Relaxed surfaces of BaK2O2 (P-3m1)

Miller indices refer to the conventional cell with roughly a = 4.2 Å, c = 6.7 Å. A slab's termination, or an adsorbate's site, needn't be the most stable one. Unless it was free, the lattice is the bulk crystal's, which may come from another functional.

A (0001) slab (2 Ba, 4 K and 4 O atoms), relaxed in r2SCAN:
10
Lattice="4.117 0 0 -2.0585 3.5654 0 0 0 28.2127" pbc="T T F"
K 0 2.377 7.856
O 2.059 1.188 8.997
Ba 0 0 10.494
O 0 2.377 12.008
K 2.059 1.188 13.085
K 0 2.377 15.128
O 2.059 1.188 16.204
Ba 0 0 17.719
O 0 2.377 19.215
K 2.059 1.188 20.357

A (0001) slab (3 Ba, 6 K and 6 O atoms), relaxed in r2SCAN with the first 5 atoms held:
15
Lattice="4.117 0 0 -2.0585 3.5654 0 0 0 35.4435" pbc="T T F"
K 0 2.377 15.131
O 2.059 1.188 16.209
Ba 0 0 17.722
O 0 2.377 19.235
K 2.059 1.188 20.313
K 0 2.377 7.856
O 2.059 1.188 8.997
Ba 0 0 10.494
O 0 2.377 12.008
K 2.059 1.188 13.085
K 0 2.377 22.359
O 2.059 1.188 23.435
Ba 0 0 24.95
O 0 2.377 26.446
K 2.059 1.188 27.587
